Relaxed structures from a DFT study of interstitial H near the interface of Al2O3 on As-terminated In0.5Ga0.5As(001)

They can include metastable forms and reference structures, such as a clean host or a free molecule. Learned potentials proposed many of the starting structures, and made any amorphous part.

A periodic cell (Al58As56Ga24H5In24O81, charge +1), relaxed in r2SCAN:
248
Lattice="11.849 0 0 0 11.7451 0 -0.5169 -0.4714 31.2563" pbc="T T T"
H 0.218 0.002 0.166
As 7.941 2.068 0.233
As 4.128 4.703 0.197
As 1.28 1.068 0.346
As 8.101 7.727 0.257
As 10.608 4.833 0.391
H 5.234 5.726 0.405
As 0.648 6.484 0.475
As 3.471 9.351 0.629
As 9.574 9.685 0.644
In 5.785 8.687 1.577
Ga 8.463 -0.016 1.729
In 5.738 2.957 1.683
Ga 2.79 11.413 1.748
In 11.646 2.858 1.752
Ga 2.608 5.711 1.889
Ga 8.986 5.943 1.873
In 11.675 8.577 1.889
As 4.157 1.323 3.064
As 10.034 1.316 3.147
As 7.385 4.421 3.131
As 4.17 7.173 3.189
As 7.237 10.158 3.221
As 1.433 4.138 3.339
As 1.369 10.122 3.311
As 10.13 7.274 3.529
Ga 8.676 2.833 4.608
Ga 2.845 2.717 4.719
In 5.709 5.718 4.718
Ga 2.807 8.632 4.69
In 11.592 11.605 4.723
In 5.68 11.652 4.694
In 11.72 5.657 4.825
Ga 8.649 8.745 4.787
As 7.33 1.364 6.114
As 1.421 1.291 6.155
As 4.17 4.199 6.187
As 10.022 4.222 6.177
As 1.458 7.196 6.194
As 7.281 7.228 6.179
As 4.119 10.145 6.158
As 10.032 10.166 6.23
Ga 8.674 -0.092 7.637
In 11.672 2.776 7.632
Ga 2.795 5.7 7.628
Ga 8.668 5.747 7.624
In 5.763 2.768 7.684
In 5.713 8.699 7.674
In 11.665 8.655 7.657
Ga 2.761 11.577 7.654
As 4.142 1.294 9.12
As 10.062 1.326 9.093
As 1.408 4.268 9.087
As 7.329 4.292 9.118
As 4.131 7.17 9.089
As 10.037 7.194 9.103
As 1.408 10.125 9.126
As 7.329 10.181 9.106
Ga 2.777 2.8 10.55
Ga 8.721 2.817 10.542
In 5.753 -0.138 10.636
In 11.653 -0.138 10.58
In 5.701 5.734 10.605
In 11.621 5.699 10.571
Ga 2.767 8.611 10.566
Ga 8.688 8.704 10.577
As 1.385 1.381 12.007
As 7.367 1.406 12.036
As 1.361 7.165 12.022
As 7.304 7.225 12.025
As 4.177 10.04 12.011
As 4.121 4.234 12.071
As 10.073 4.202 12.066
As 10.073 10.156 12.059
Ga 2.789 -0.163 13.318
Ga 8.657 5.709 13.42
Ga 8.759 -0.023 13.496
Ga 2.671 5.666 13.499
In -0.19 8.651 13.529
In -0.167 2.785 13.622
In 5.793 2.839 13.575
In 5.75 8.634 13.621
As 4.135 1.242 14.797
As 1.425 10.249 14.833
As 9.967 7.137 14.886
As 7.413 10.27 14.902
As 4.004 7.106 14.95
As 7.317 4.418 15.067
As 10.126 1.333 15.156
As 1.389 4.245 15.153
Ga 8.783 8.78 16.328
Ga 2.846 8.854 16.287
In 5.622 -0.205 16.378
Ga 2.78 2.517 16.419
Ga 8.699 2.926 16.471
In 11.526 5.783 16.494
In -0.091 -0.236 16.635
In 5.52 5.715 16.595
As 0.754 7.971 17.513
As 6.582 7.973 17.514
H 8.421 0.319 17.733
As 2.124 0.581 17.796
As 7.318 1.361 17.764
As 4.56 3.501 17.768
As 10.64 9.459 17.943
As 4.666 9.601 17.874
As 9.982 4.505 18.242
H 1.083 7.682 18.964
Al 3.001 3.968 19.436
O 9.603 -0.239 19.74
O 1.399 4.676 19.747
O 6.875 5.902 19.821
Al -0.171 3.752 19.857
Al 6.917 7.853 19.906
O -0.002 1.966 19.967
Al 8.63 5.715 19.963
Al 1.576 1.066 20.088
Al 7.468 1.752 20.187
O 6.937 9.625 20.186
O 4.516 0.374 20.31
O 8.77 7.49 20.397
Al 10.403 1.053 20.494
O 9.137 2.338 20.518
Al 8.328 10.677 20.517
O 3.816 5.177 20.557
Al 5.62 10.835 20.609
Al 4.506 1.99 20.74
O 2.739 2.52 20.671
O 6.108 2.815 20.699
O 7.123 0.178 20.95
Al 5.472 5.757 20.873
Al 2.124 5.857 21.035
O 5.453 7.524 21.085
O 1.154 -0.106 21.294
O 2.629 7.534 21.409
O 11.145 3.873 21.586
O 8.742 4.966 21.594
O 0.379 6.406 21.594
Al 9.85 8.254 21.648
O -0.304 8.908 21.846
O 9.129 9.876 21.879
Al 9.338 3.332 22.007
Al 4.142 8.33 22.001
O 4.727 10.049 22.005
O 10.506 0.737 22.276
O 6.242 5.144 22.404
Al 1.077 7.861 22.393
Al 0.658 10.412 22.371
O 4.423 2.666 22.492
Al 6.185 3.343 22.452
O 1.982 4.774 22.493
O 7.798 2.56 22.639
Al 0.182 5.002 22.619
Al 2.709 3.2 22.695
Al 7.931 5.912 22.906
O 9.297 7.171 22.981
O 1.93 9.403 23.046
Al 9.745 10.857 23.213
Al 11.417 1.85 23.326
O 1.246 2.424 23.295
Al 4.791 10.987 23.567
O 5.893 0.75 23.747
O 10.101 2.999 23.668
O 4.107 7.73 23.711
O 11.421 10.738 23.827
O 8.476 0.026 24.005
Al 7.478 1.483 24.002
O 3.532 0.525 24.111
O 1.239 7.29 24.092
O 7.099 7.072 24.22
O 6.121 3.161 24.308
O 11.442 5.175 24.309
Al 4.638 1.954 24.411
O 8.32 4.866 24.372
O 6.131 10.008 24.358
O 9.065 9.445 24.53
O 3.226 3.307 24.601
Al 8.819 7.723 24.614
Al 2.589 8.561 24.555
Al 5.405 7.199 24.771
O 3.761 9.977 24.85
Al 9.959 4.298 24.884
Al 7.714 10.449 24.945
O -0.03 1.418 25.015
Al 6.686 4.642 25.089
Al 1.537 2.409 25.186
O 5.125 5.494 25.256
Al 0.83 6.058 25.32
Al -0.124 -0.272 25.396
Al 3.022 -0.285 25.666
O 7.91 1.671 25.798
Al 3.616 4.624 25.783
O 2.497 5.913 25.938
O 9.573 6.972 25.957
Al 5.318 9.858 25.977
O 1.351 10.771 25.993
O 4.948 1.98 26.248
O 0.991 3.717 26.214
O 2.46 1.32 26.276
O 5.332 8.1 26.309
O 2.235 8.443 26.317
O 9.87 3.463 26.438
O 10.327 0.04 26.482
Al 9.54 1.672 26.583
O 7.11 10.267 26.587
Al 6.566 2.341 26.741
O 6.829 4.104 26.74
O 0.31 6.694 26.912
O 4.42 11.124 26.87
Al 10.601 7.544 27.227
O 11.157 9.246 27.265
Al 1.143 9.537 27.339
O 3.522 3.867 27.436
Al 3.527 2.052 27.504
Al 2.167 6.981 27.464
Al 1.112 3.675 27.953
Al 5.223 7.627 28.039
Al 10.611 10.814 27.977
Al 9.7 3.714 28.282
Al 6.766 4.848 28.335
O 3.85 6.538 28.252
Al 7.684 10.028 28.251
O 9.384 1.936 28.359
O 6.898 2.037 28.415
O 6.602 6.584 28.416
O 8.396 8.477 28.383
O 0.419 11.131 28.468
O 1.851 2.145 28.601
Al 4.76 11.229 28.628
O 11.361 4.115 28.669
O 1.701 5.298 28.691
O 1.783 8.444 28.663
O 9.048 11.118 28.724
O 8.474 4.915 28.755
O 10.344 6.768 28.826
O 4.715 9.168 28.778
O 4.447 1.347 28.892
Al 3.634 4.897 28.962
O 6.548 11.191 29.003
Al 8.442 6.862 29.078
Al 7.999 0.818 29.186
O 5.429 4.107 29.211
O 2.975 11.043 29.163
Al 1.583 0.473 29.271
Al -0.067 5.752 29.307
Al 3.073 9.279 29.574
Al 5.669 2.362 29.687
H 9.47 9.42 30.466

A periodic cell (Al58As56Ga24H5In24O81, charge +1), relaxed in r2SCAN:
248
Lattice="11.849 0 0 0 11.7451 0 -0.5169 -0.4714 31.2563" pbc="T T T"
As 7.978 2.145 0.211
As 4.149 4.736 0.22
As 7.936 7.444 0.237
As 10.434 10.521 0.227
H 11.835 11.724 0.247
As 1.265 1.051 0.402
As 10.678 4.883 0.414
H 5.274 5.747 0.381
As 0.673 6.587 0.509
As 3.502 9.355 0.646
H 8.845 8.595 0.67
In 5.841 8.686 1.538
In 5.78 2.943 1.648
Ga 8.847 0.036 1.661
In 11.735 2.928 1.775
In 11.615 8.781 1.8
Ga 2.785 11.392 1.782
Ga 2.648 5.802 1.885
Ga 8.963 5.865 1.88
As 4.175 1.347 3.049
As 7.409 10.217 3.057
As 10.129 1.451 3.237
As 7.398 4.39 3.172
As 4.223 7.235 3.208
As 1.51 4.217 3.358
As 10.136 7.346 3.42
As 1.405 10.115 3.368
In 5.807 11.657 4.57
Ga 2.9 2.754 4.718
Ga 8.718 2.889 4.672
In 5.763 5.764 4.718
Ga 2.878 8.68 4.722
Ga 8.696 8.807 4.717
In 11.666 11.662 4.737
In 11.742 5.77 4.756
As 7.363 1.381 6.107
As 4.226 10.215 6.124
As 1.48 1.349 6.173
As 4.216 4.247 6.187
As 10.084 4.322 6.169
As 1.5 7.239 6.191
As 7.343 7.292 6.154
As 10.073 10.207 6.204
Ga 8.718 -0.067 7.622
In 11.712 2.844 7.617
Ga 2.826 5.739 7.62
Ga 8.718 5.817 7.613
In 11.703 8.706 7.638
Ga 2.842 11.626 7.63
In 5.812 2.8 7.669
In 5.769 8.744 7.655
As 4.189 1.341 9.12
As 10.1 1.375 9.068
As 1.45 4.312 9.09
As 7.373 4.34 9.095
As 4.174 7.216 9.068
As 10.083 7.25 9.103
As 1.467 10.172 9.095
As 7.376 10.219 9.106
In -0.151 -0.096 10.548
Ga 2.816 2.838 10.543
Ga 8.756 2.857 10.522
Ga 2.806 8.653 10.544
In 5.796 -0.1 10.628
In 11.655 5.742 10.564
In 5.738 5.77 10.584
Ga 8.729 8.744 10.575
As 1.419 1.418 11.995
As 7.404 1.448 12.026
As 1.401 7.208 12.007
As 7.339 7.258 12.014
As 4.212 10.077 11.996
As 10.116 10.203 12.045
As 10.104 4.239 12.053
As 4.158 4.272 12.06
Ga 2.818 -0.132 13.302
Ga 8.682 5.737 13.413
Ga 8.792 0.013 13.486
Ga 2.7 5.698 13.481
In -0.161 8.683 13.517
In -0.145 2.815 13.608
In 5.821 2.871 13.567
In 5.781 8.666 13.608
As 4.16 1.271 14.786
As 1.456 10.28 14.819
As 4.031 7.135 14.931
As 9.995 7.165 14.876
As 7.443 10.3 14.89
As 1.409 4.278 15.137
As 7.341 4.447 15.063
As 10.148 1.367 15.151
Ga 8.806 8.806 16.32
Ga 2.872 8.877 16.269
In 5.644 -0.181 16.369
Ga 2.795 2.545 16.402
Ga 8.714 2.952 16.477
In 11.542 5.801 16.494
In -0.075 -0.214 16.619
In 5.531 5.739 16.586
As 0.78 7.991 17.497
As 6.604 7.989 17.509
H 8.434 0.343 17.736
As 2.137 0.605 17.784
As 7.328 1.382 17.764
As 4.564 3.53 17.755
As 10.667 9.482 17.933
As 4.686 9.618 17.857
As 9.987 4.515 18.237
H 1.116 7.713 18.949
Al 2.995 3.95 19.436
O 9.587 -0.265 19.744
O 1.391 4.657 19.744
O 6.861 5.892 19.818
Al -0.179 3.734 19.857
Al 6.904 7.839 19.91
O -0.018 1.945 19.964
Al 8.617 5.704 19.966
Al 1.563 1.05 20.085
Al 7.45 1.741 20.198
O 6.92 9.608 20.2
O 4.498 0.348 20.318
O 8.759 7.476 20.401
Al 10.389 1.027 20.5
O 9.125 2.318 20.518
Al 8.313 10.659 20.531
O 3.803 5.159 20.56
Al 5.607 10.818 20.628
O 2.73 2.498 20.654
O 6.077 2.791 20.706
Al 4.481 1.958 20.768
Al 5.458 5.741 20.873
O 7.108 0.163 20.952
Al 2.109 5.839 21.035
O 5.435 7.508 21.083
O 1.136 -0.129 21.286
O 2.612 7.517 21.405
O 11.127 3.863 21.578
O 8.725 4.949 21.593
O 0.362 6.389 21.59
Al 9.83 8.233 21.663
O -0.325 8.89 21.849
O 9.107 9.853 21.891
Al 9.323 3.314 22.006
Al 4.123 8.311 22.006
O 4.712 10.029 22.018
O 10.491 0.705 22.278
O 6.226 5.123 22.403
Al 1.06 7.845 22.391
Al 0.633 10.398 22.376
O 4.395 2.649 22.502
Al 6.164 3.322 22.459
O 1.963 4.759 22.495
O 7.779 2.538 22.635
Al 0.161 4.987 22.619
Al 2.689 3.193 22.729
Al 7.914 5.889 22.913
O 9.272 7.153 22.996
O 1.908 9.387 23.047
Al 9.718 10.819 23.238
Al 11.399 1.816 23.332
O 1.222 2.408 23.298
Al 4.767 10.965 23.583
O 5.867 0.736 23.737
O 10.087 2.972 23.659
O 4.082 7.709 23.712
O 11.397 10.709 23.84
O 8.449 -0.003 24.015
Al 7.458 1.457 23.999
O 3.508 0.503 24.124
O 1.218 7.269 24.087
O 7.071 7.037 24.232
O 6.102 3.14 24.309
O 11.418 5.154 24.309
Al 4.614 1.933 24.419
O 8.306 4.839 24.372
O 6.105 10.001 24.382
O 9.032 9.422 24.546
O 3.199 3.287 24.61
Al 8.786 7.699 24.634
Al 2.562 8.542 24.564
Al 5.372 7.17 24.777
Al 9.943 4.259 24.884
O 3.732 9.956 24.861
O -0.045 1.383 25.015
Al 7.687 10.43 24.982
Al 6.667 4.625 25.09
Al 1.507 2.383 25.201
O 5.097 5.464 25.258
Al 0.808 6.041 25.316
Al -0.15 -0.301 25.416
Al 2.994 -0.307 25.682
O 7.886 1.637 25.796
Al 3.59 4.599 25.799
O 2.47 5.887 25.939
O 9.524 6.965 25.992
Al 5.284 9.833 25.998
O 1.326 10.747 26.012
O 4.917 1.96 26.249
O 0.959 3.688 26.225
O 2.434 1.299 26.289
O 5.287 8.073 26.306
O 2.2 8.417 26.324
O 9.85 3.425 26.434
O 10.316 0.011 26.505
Al 9.51 1.632 26.605
O 7.067 10.217 26.617
Al 6.54 2.315 26.727
O 6.812 4.073 26.731
O 0.285 6.671 26.902
O 4.385 11.105 26.888
Al 10.588 7.507 27.247
O 11.125 9.215 27.289
O 3.485 3.841 27.448
Al 1.108 9.512 27.356
Al 3.498 2.029 27.52
Al 2.132 6.953 27.473
Al 1.082 3.652 27.966
Al 5.193 7.595 28.034
Al 10.568 10.773 28.024
Al 9.677 3.693 28.274
Al 6.742 4.816 28.324
O 3.817 6.511 28.254
Al 7.623 10.007 28.298
O 9.356 1.927 28.372
O 6.862 2.001 28.393
O 6.578 6.548 28.363
O 8.329 8.467 28.506
O 0.386 11.104 28.491
O 1.814 2.115 28.618
Al 4.723 11.219 28.649
O 11.333 4.087 28.683
O 1.666 5.272 28.707
O 1.757 8.418 28.674
O 8.969 11.135 28.655
O 8.446 4.878 28.754
O 10.313 6.727 28.838
O 4.683 9.133 28.777
O 4.418 1.336 28.911
Al 3.605 4.876 28.975
O 6.49 11.173 29.047
Al 8.403 6.818 29.089
Al 7.965 0.812 29.189
O 5.404 4.084 29.202
O 2.944 11.02 29.187
Al 1.546 0.445 29.293
Al -0.107 5.71 29.368
Al 3.049 9.25 29.578
Al 5.664 2.348 29.684

A periodic cell (Al58As56Ga24H5In24O81, charge -1), relaxed in r2SCAN:
248
Lattice="11.849 0 0 0 11.7451 0 -0.5169 -0.4714 31.2563" pbc="T T T"
As 7.926 2.556 0.025
As 11.058 10.833 0.053
As 4.2 4.656 0.176
As 7.972 7.385 0.251
As 1.048 0.754 0.398
As 10.689 4.811 0.392
H 5.352 5.627 0.361
As 0.722 6.479 0.514
As 3.529 9.316 0.631
H 8.859 8.526 0.71
In 5.865 8.633 1.531
In 5.919 2.746 1.647
In 11.786 2.831 1.711
In -0.021 8.798 1.672
Ga 2.725 5.709 1.849
Ga 2.793 11.342 1.798
Ga 9.005 5.791 1.896
Ga 9.605 11.2 2.148
As 7.471 10.126 3.041
As 4.21 1.287 3.051
H 10.436 10.224 3.109
As 7.412 4.342 3.193
As 4.27 7.17 3.196
As 10.2 1.516 3.309
As 1.553 4.141 3.314
As 10.242 7.344 3.317
As 1.491 10.066 3.427
In 5.878 11.6 4.536
Ga 2.945 2.716 4.707
Ga 8.732 2.89 4.705
In -0.063 5.734 4.676
In 5.802 5.723 4.723
Ga 2.956 8.617 4.726
Ga 8.744 8.714 4.675
In 11.713 11.642 4.746
As 7.407 1.324 6.115
As 4.306 10.162 6.129
As 1.559 1.302 6.195
As 4.257 4.203 6.192
As 10.152 4.308 6.172
As 1.54 7.174 6.175
As 7.409 7.224 6.164
As 10.109 10.15 6.19
In -0.078 2.803 7.596
Ga 2.863 5.69 7.615
Ga 8.775 5.773 7.622
In -0.1 8.66 7.608
In 5.843 8.69 7.649
Ga 2.917 11.58 7.632
Ga 8.772 11.622 7.614
In 5.847 2.752 7.659
As 4.242 1.301 9.144
As 10.149 1.339 9.061
As 1.489 4.268 9.103
As 7.418 4.287 9.098
As 4.218 7.177 9.065
As 10.133 7.221 9.115
As 1.513 10.124 9.088
As 7.424 10.177 9.121
In -0.107 -0.136 10.529
Ga 8.799 2.813 10.52
Ga 2.849 8.612 10.538
In 5.843 -0.144 10.635
Ga 2.852 2.797 10.55
In -0.154 5.702 10.563
In 5.778 5.726 10.571
Ga 8.776 8.71 10.581
As 1.447 1.377 12.004
As 7.444 1.411 12.04
As 1.437 7.17 12.015
As 7.37 7.222 12.017
As 4.243 10.045 12.008
As 4.192 4.243 12.069
As 10.136 4.206 12.064
As 10.158 10.178 12.053
Ga 2.847 -0.164 13.312
Ga 8.71 5.707 13.415
Ga 8.831 -0.019 13.493
Ga 2.731 5.666 13.49
In -0.125 8.652 13.51
In -0.116 2.779 13.611
In 5.85 2.837 13.565
In 5.81 8.629 13.605
As 4.184 1.246 14.801
As 1.476 10.251 14.83
As 4.056 7.111 14.945
As 10.02 7.145 14.878
As 7.471 10.271 14.896
As 7.36 4.421 15.07
As 10.171 1.343 15.169
As 1.434 4.243 15.15
Ga 8.835 8.783 16.326
Ga 2.891 8.853 16.277
In 5.675 -0.207 16.368
Ga 2.816 2.513 16.422
Ga 8.729 2.931 16.481
In 11.562 5.778 16.488
In -0.051 -0.241 16.626
In 5.556 5.716 16.594
As 0.798 7.965 17.511
As 6.619 7.979 17.516
H 8.445 0.338 17.765
As 2.143 0.584 17.812
As 7.336 1.373 17.78
As 4.568 3.52 17.786
As 10.689 9.456 17.948
As 4.699 9.607 17.866
As 9.979 4.522 18.237
H 1.129 7.677 18.963
Al 2.982 3.97 19.438
O 1.377 4.678 19.739
O 9.593 -0.267 19.756
O 6.849 5.91 19.827
Al -0.192 3.75 19.855
Al 6.894 7.858 19.915
O -0.028 1.96 19.97
Al 8.608 5.72 19.958
Al 1.551 1.063 20.097
Al 7.448 1.755 20.212
O 6.914 9.626 20.209
O 4.501 0.373 20.329
O 8.751 7.49 20.406
Al 10.388 1.03 20.513
O 9.127 2.323 20.525
Al 8.31 10.672 20.543
O 3.788 5.188 20.557
Al 5.606 10.84 20.644
O 2.712 2.517 20.651
O 6.078 2.808 20.708
Al 4.472 1.991 20.754
Al 5.444 5.764 20.878
O 7.11 0.178 20.967
Al 2.091 5.867 21.031
O 5.423 7.531 21.091
O 1.114 -0.108 21.304
O 2.599 7.546 21.401
O 11.112 3.898 21.566
O 8.718 4.964 21.582
O 0.348 6.418 21.586
Al 9.814 8.245 21.672
O -0.348 8.914 21.86
O 9.084 9.858 21.907
Al 9.321 3.332 22.006
Al 4.108 8.34 22.012
O 4.708 10.054 22.031
O 10.484 0.699 22.285
O 6.22 5.142 22.399
Al 1.047 7.877 22.389
Al 0.598 10.428 22.403
O 4.377 2.688 22.488
Al 6.154 3.338 22.461
O 1.945 4.785 22.484
O 7.773 2.556 22.63
Al 0.146 5.012 22.616
Al 2.666 3.217 22.732
Al 7.912 5.895 22.905
O 9.232 7.18 23.007
O 1.89 9.419 23.044
Al 11.386 1.808 23.34
O 1.194 2.433 23.285
Al 9.685 10.795 23.277
O 10.089 2.981 23.648
Al 4.754 11.001 23.598
O 5.851 0.781 23.723
O 4.057 7.741 23.712
O 11.361 10.708 23.875
O 8.426 -0.001 24.025
Al 7.456 1.47 23.992
O 3.495 0.538 24.122
O 1.194 7.303 24.078
O 6.085 3.188 24.3
O 8.315 4.848 24.346
O 11.392 5.184 24.298
O 7.034 7.001 24.268
Al 4.592 1.977 24.413
O 6.087 10.053 24.412
O 3.164 3.316 24.591
Al 2.533 8.584 24.574
O 8.986 9.427 24.562
Al 8.747 7.702 24.66
Al 5.323 7.185 24.792
Al 9.937 4.254 24.889
O 3.714 9.991 24.867
O -0.048 1.378 25.008
Al 7.666 10.457 25.032
Al 6.652 4.698 25.054
Al 1.478 2.402 25.199
O 5.048 5.48 25.256
Al 0.779 6.078 25.311
Al -0.188 -0.29 25.462
Al 2.97 -0.269 25.685
O 7.873 1.674 25.766
Al 3.543 4.616 25.802
O 2.439 5.918 25.922
O 9.488 6.999 26.025
Al 5.254 9.869 26.029
O 1.317 10.76 25.98
O 4.874 2.045 26.229
O 0.921 3.713 26.205
O 2.408 1.331 26.288
O 5.255 8.104 26.297
O 2.179 8.447 26.325
O 9.835 3.434 26.438
O 10.289 0.041 26.551
Al 9.463 1.65 26.655
Al 6.516 2.385 26.665
O 6.835 4.138 26.684
O 7.033 10.228 26.657
O 0.257 6.722 26.875
O 4.362 11.164 26.895
Al 10.571 7.547 27.27
O 11.098 9.256 27.304
O 3.366 3.863 27.448
Al 1.086 9.559 27.365
Al 3.457 2.056 27.538
Al 2.101 6.984 27.48
Al 1.095 3.69 27.952
Al 5.169 7.632 28.029
Al 10.544 10.792 28.125
O 3.799 6.545 28.222
O 6.821 1.985 28.291
Al 9.671 3.729 28.297
Al 6.751 4.904 28.268
O 6.585 6.632 28.338
O 9.328 1.978 28.404
Al 7.59 10.046 28.35
O 0.413 11.134 28.42
O 1.772 2.126 28.638
O 8.355 8.528 28.563
O 11.337 4.12 28.66
O 8.45 4.949 28.713
O 1.642 5.344 28.68
O 1.748 8.465 28.672
O 4.664 9.17 28.748
O 8.91 11.201 28.657
Al 4.702 11.307 28.67
O 4.408 1.411 28.909
O 10.329 6.767 28.862
Al 3.595 4.922 28.972
O 5.365 4.182 29.052
Al 8.417 6.866 29.122
O 6.447 11.199 29.1
Al 7.901 0.868 29.226
O 2.943 11.07 29.222
Al 1.503 0.454 29.339
Al -0.109 5.723 29.392
Al 5.682 2.484 29.619
Al 3.05 9.288 29.583

A periodic cell (Al58As56Ga24H5In24O81, charge -1), relaxed in r2SCAN:
248
Lattice="11.849 0 0 0 11.7451 0 -0.5169 -0.4714 31.2563" pbc="T T T"
As 7.89 2.216 0.148
As 0.937 0.717 0.228
As 4.161 4.73 0.211
As 8.097 7.654 0.234
As 10.66 4.832 0.392
H 5.279 5.742 0.402
As 0.673 6.552 0.541
As 9.481 9.698 0.53
As 3.427 9.269 0.634
Ga 7.212 11.307 0.597
In 0.017 2.777 1.53
In 5.802 8.765 1.591
Ga 2.639 11.403 1.613
In 5.748 2.918 1.705
Ga 2.645 5.748 1.908
Ga 9.001 5.906 1.859
In 11.546 8.668 1.885
H 9.306 0.635 2.613
As 4.151 1.226 3.011
As 7.394 4.406 3.157
As 4.191 7.199 3.211
As 7.425 10.108 3.194
As 10.254 1.578 3.323
As 1.475 4.098 3.294
As 1.358 10.097 3.315
As 10.122 7.238 3.54
In 5.759 11.531 4.572
Ga 2.893 2.673 4.667
Ga 8.687 2.89 4.699
In 5.718 5.723 4.716
Ga 2.799 8.623 4.693
In 11.747 5.621 4.758
Ga 8.609 8.69 4.808
In 11.634 11.594 4.755
As 7.326 1.315 6.088
As 4.148 10.145 6.144
As 1.471 1.282 6.176
As 4.186 4.174 6.176
As 10.06 4.264 6.235
As 1.46 7.157 6.191
As 7.296 7.171 6.243
As 10.045 10.133 6.229
Ga 8.692 -0.11 7.613
In 11.701 2.761 7.624
Ga 2.809 5.675 7.612
In 11.681 8.638 7.639
In 5.783 2.738 7.651
Ga 8.687 5.737 7.68
In 5.718 8.687 7.658
Ga 2.805 11.567 7.651
As 4.168 1.289 9.137
As 10.078 1.311 9.089
As 7.34 4.248 9.137
As 1.429 4.251 9.101
As 4.14 7.155 9.091
As 10.061 7.2 9.138
As 1.436 10.103 9.123
As 7.343 10.166 9.107
Ga 8.74 2.791 10.546
In 5.775 -0.151 10.63
In 11.673 -0.156 10.557
Ga 2.796 2.787 10.554
In 5.714 5.715 10.59
In 11.642 5.686 10.571
Ga 2.783 8.596 10.563
Ga 8.701 8.704 10.58
As 1.396 1.364 12.01
As 1.378 7.151 12.034
As 7.312 7.212 12.027
As 4.191 10.032 12.016
As 7.385 1.387 12.052
As 4.135 4.229 12.083
As 10.087 4.19 12.074
As 10.089 10.158 12.067
Ga 2.802 -0.172 13.319
Ga 8.668 5.701 13.416
Ga 8.778 -0.031 13.504
Ga 2.685 5.656 13.505
In -0.178 8.644 13.521
In -0.153 2.773 13.618
In 5.808 2.831 13.571
In 5.762 8.626 13.616
As 4.149 1.236 14.802
As 1.434 10.239 14.838
As 9.977 7.134 14.886
As 7.428 10.261 14.908
As 4.014 7.102 14.958
As 7.329 4.413 15.072
As 10.139 1.331 15.17
As 1.399 4.233 15.162
Ga 8.795 8.773 16.33
Ga 2.858 8.851 16.289
In 5.638 -0.21 16.377
Ga 2.792 2.507 16.424
Ga 8.708 2.924 16.475
In 11.536 5.78 16.487
In -0.081 -0.244 16.637
In 5.532 5.711 16.594
As 0.763 7.965 17.521
As 6.588 7.974 17.517
H 8.428 0.327 17.753
As 2.13 0.573 17.802
As 7.323 1.366 17.777
As 4.567 3.504 17.774
As 10.651 9.453 17.949
As 4.673 9.601 17.878
As 9.984 4.522 18.245
H 1.082 7.664 18.973
Al 3.007 3.982 19.434
O 9.625 -0.218 19.741
O 1.407 4.698 19.739
O 6.881 5.92 19.822
Al -0.166 3.781 19.856
Al 6.925 7.873 19.906
O 0.005 1.994 19.961
Al 8.637 5.733 19.962
Al 1.578 1.09 20.082
Al 7.478 1.774 20.2
O 6.953 9.648 20.18
O 4.541 0.395 20.309
O 8.779 7.508 20.393
Al 10.416 1.078 20.501
O 9.149 2.361 20.52
O 3.824 5.2 20.546
Al 8.348 10.697 20.513
O 2.742 2.531 20.644
Al 5.642 10.859 20.62
Al 4.507 2.013 20.737
O 6.113 2.832 20.701
Al 5.477 5.78 20.871
O 7.146 0.195 20.958
Al 2.133 5.878 21.027
O 5.462 7.548 21.083
O 1.146 -0.082 21.285
O 2.642 7.555 21.391
O 11.151 3.907 21.58
O 8.746 4.988 21.592
O 0.392 6.428 21.587
Al 9.859 8.268 21.648
O -0.295 8.929 21.834
O 9.14 9.89 21.873
Al 9.348 3.358 22.013
Al 4.149 8.356 22.002
O 4.747 10.071 22.006
O 10.51 0.764 22.279
O 6.245 5.164 22.398
Al 1.093 7.892 22.374
Al 0.661 10.438 22.37
O 4.417 2.698 22.479
Al 6.185 3.361 22.454
O 1.993 4.799 22.485
O 7.805 2.582 22.631
Al 0.193 5.026 22.621
Al 2.714 3.232 22.737
Al 7.933 5.931 22.907
O 9.294 7.192 22.979
O 1.951 9.434 23.017
Al 9.746 10.859 23.22
Al 11.418 1.87 23.338
O 1.24 2.455 23.298
Al 4.803 11.011 23.572
O 5.897 0.784 23.723
O 10.114 3.035 23.669
O 4.109 7.752 23.703
O 11.42 10.747 23.82
O 8.476 0.034 23.992
Al 7.489 1.497 23.989
O 3.54 0.546 24.103
O 1.241 7.339 24.07
O 7.095 7.082 24.224
O 6.117 3.19 24.296
O -0.397 5.208 24.304
Al 4.638 1.977 24.417
O 8.323 4.883 24.362
O 6.144 10.045 24.365
O 9.067 9.456 24.523
O 3.222 3.327 24.6
Al 8.822 7.732 24.623
Al 2.591 8.603 24.557
Al 5.394 7.214 24.777
O 3.778 10.001 24.838
Al 9.967 4.333 24.899
O -0.024 1.415 25.009
Al 7.728 10.467 24.96
Al 6.682 4.672 25.081
Al 1.53 2.413 25.209
O 5.109 5.509 25.249
Al 0.817 6.133 25.308
Al -0.124 -0.271 25.404
Al 3.031 -0.268 25.665
O 7.921 1.699 25.764
Al 3.599 4.639 25.801
O 2.471 5.921 25.922
O 9.594 6.972 25.946
O 1.37 10.757 25.921
Al 5.33 9.878 25.99
O 4.94 2.005 26.233
O 0.975 3.698 26.236
O 2.466 1.325 26.276
O 5.328 8.121 26.302
O 2.252 8.456 26.311
O 9.872 3.483 26.44
O 10.322 0.054 26.477
Al 9.541 1.693 26.586
O 7.125 10.271 26.593
Al 6.565 2.363 26.704
O 6.834 4.125 26.718
O 0.303 6.751 26.883
O 4.423 11.139 26.874
Al 10.585 7.566 27.257
O 11.155 9.269 27.259
Al 1.151 9.57 27.335
O 3.493 3.875 27.439
Al 3.509 2.056 27.537
Al 2.14 6.994 27.478
Al 1.12 3.681 27.975
Al 5.204 7.639 28.037
Al 10.64 10.84 27.997
O 3.838 6.542 28.227
O 6.91 2.007 28.343
Al 9.708 3.728 28.303
Al 6.768 4.885 28.311
O 8.451 8.459 28.323
Al 7.723 10.018 28.256
O 9.4 1.95 28.356
O 6.599 6.615 28.378
O 0.486 11.152 28.359
O 1.864 2.146 28.616
Al 4.758 11.241 28.647
O 11.369 4.109 28.688
O 8.475 4.933 28.725
O 1.683 5.323 28.697
O 1.784 8.468 28.651
O 9.06 11.135 28.716
O 10.366 6.755 28.842
O 4.704 9.175 28.774
O 4.48 1.365 28.888
Al 3.634 4.91 28.975
O 6.56 11.167 29.002
Al 8.457 6.866 29.107
Al 8.02 0.849 29.182
O 5.427 4.131 29.153
O 2.993 11.056 29.202
Al 1.565 0.475 29.359
Al -0.083 5.724 29.407
Al 3.065 9.285 29.6
Al 5.725 2.403 29.654
H 9.643 9.099 30.43
